Relaxed structures: Fm-3m Pt(111) on Fm-3m Li2Se(111)

7 cells of Pt(111) on 3 of Li2Se(111), with [12-3] along [1-21]; the film is strained by −1.0% and −1.0% in the plane and +1.5% along its normal. The learned potential PET-MAD placed the film on the substrate, for up to three pairs of terminations. DFT then relaxed up to 6 Å on each side of the interface, with the rest of the substrate held and the rest of the film rigid, and the same atoms of each slab alone.

The interface (Li36Pt42Se18), relaxed in r2SCAN+rVV10:
96
Lattice="0 7.292 0 -6.3151 -3.646 0 0 0 46.08" pbc="T T F"
Li -6.313 -3.645 6.987
Li -4.208 0.001 6.987
Li -2.103 3.648 6.987
Se -6.314 1.215 7.661
Se -2.104 1.215 7.661
Se -4.209 4.861 7.661
Li -6.311 -1.211 8.558
Li -2.101 -1.211 8.558
Li -4.206 2.435 8.558
Li -2.106 1.214 10.249
Li -4.211 4.86 10.249
Li -0.001 4.86 10.249
Se -2.108 -1.216 11.121
Se -4.213 2.43 11.121
Se -0.003 2.43 11.121
Li -4.21 0 11.962
Li 0 0 11.962
Li -2.105 3.646 11.962
Li -2.105 -1.215 13.681
Li -4.21 2.431 13.681
Li 0 2.431 13.681
Se -4.21 0 14.54
Se 0 0 14.54
Se -2.105 3.646 14.54
Li -4.21 -2.431 15.4
Li -2.105 1.215 15.4
Li 0 4.861 15.4
Li -4.21 0 17.118
Li 0 0 17.118
Li -2.105 3.646 17.118
Se -4.21 -2.431 17.978
Se -2.105 1.215 17.978
Se 0 4.861 17.978
Li -2.105 -1.215 18.837
Li -4.21 2.431 18.837
Li 0 2.431 18.837
Li -4.21 -2.431 20.556
Li -2.105 1.215 20.556
Li 0 4.861 20.556
Se -6.314 -1.218 21.416
Se -4.208 2.428 21.385
Se -2.103 6.074 21.442
Li -4.214 0.014 22.228
Li -6.294 3.639 22.23
Li -2.115 3.628 22.23
Li -6.308 -1.226 24.011
Li -4.202 2.421 23.971
Li -2.097 6.065 24.064
Se -4.217 0.026 24.811
Se -6.265 3.629 24.814
Se -2.121 3.601 24.815
Li -6.306 1.193 25.497
Li -2.085 1.204 25.497
Li -4.211 4.859 25.5
Pt -4.461 0.805 27.388
Pt -2.67 2.976 27.389
Pt -5.446 3.441 27.391
Pt -6.297 -1.243 27.654
Pt -3.579 -1.754 27.782
Pt -1.787 0.309 27.776
Pt -0.896 5.016 27.78
Pt -4.185 2.401 29.64
Pt -5.104 -2.319 29.956
Pt -3.295 -0.186 30.013
Pt -5.948 0.316 29.954
Pt -1.495 1.917 29.953
Pt -2.384 4.466 30.016
Pt -0.556 6.576 30.009
Pt -4.779 -0.721 32.249
Pt -0.283 0.858 32.245
Pt -2.991 1.401 32.21
Pt -5.656 1.894 32.21
Pt -1.164 3.465 32.249
Pt -3.894 3.956 32.216
Pt -2.074 6.062 32.282
Pt -3.581 -1.744 34.517
Pt -6.287 -1.224 34.517
Pt -1.777 0.339 34.517
Pt -4.483 0.86 34.517
Pt -2.679 2.943 34.517
Pt -5.385 3.464 34.517
Pt -0.874 5.027 34.517
Pt -5.083 -2.265 36.8
Pt -3.279 -0.181 36.8
Pt -5.985 0.339 36.8
Pt -1.474 1.902 36.8
Pt -4.181 2.423 36.8
Pt -2.376 4.506 36.8
Pt -0.572 6.59 36.8
Pt -4.781 -0.698 39.122
Pt -0.27 0.864 39.122
Pt -2.977 1.385 39.122
Pt -5.683 1.906 39.122
Pt -1.172 3.469 39.122
Pt -3.879 3.99 39.122
Pt -2.075 6.073 39.122

The strained slab of Fm-3m Pt(111) alone (Pt42), relaxed in r2SCAN+rVV10:
42
Lattice="0 7.292 0 -6.3151 -3.646 0 0 0 25.6" pbc="T T F"
Pt -3.561 -1.768 7.055
Pt -6.267 -1.247 7.055
Pt -1.756 0.316 7.055
Pt -4.463 0.836 7.055
Pt -2.659 2.92 7.055
Pt -5.365 3.441 7.055
Pt -0.854 5.003 7.055
Pt -5.064 -2.291 9.378
Pt -3.26 -0.208 9.378
Pt -5.966 0.313 9.378
Pt -1.456 1.876 9.378
Pt -4.162 2.397 9.378
Pt -2.358 4.48 9.378
Pt -0.554 6.564 9.378
Pt -4.765 -0.727 11.66
Pt -0.254 0.835 11.66
Pt -2.961 1.356 11.66
Pt -5.667 1.877 11.66
Pt -1.156 3.439 11.66
Pt -3.863 3.96 11.66
Pt -2.058 6.044 11.66
Pt -3.56 -1.767 13.94
Pt -6.266 -1.247 13.94
Pt -1.755 0.316 13.94
Pt -4.462 0.837 13.94
Pt -2.658 2.92 13.94
Pt -5.364 3.441 13.94
Pt -0.853 5.004 13.94
Pt -5.062 -2.288 16.223
Pt -3.257 -0.204 16.223
Pt -5.964 0.316 16.223
Pt -1.453 1.879 16.223
Pt -4.16 2.4 16.223
Pt -2.355 4.483 16.223
Pt -0.551 6.567 16.223
Pt -4.76 -0.721 18.545
Pt -0.249 0.841 18.545
Pt -2.956 1.362 18.545
Pt -5.662 1.883 18.545
Pt -1.151 3.446 18.545
Pt -3.858 3.967 18.545
Pt -2.053 6.05 18.545
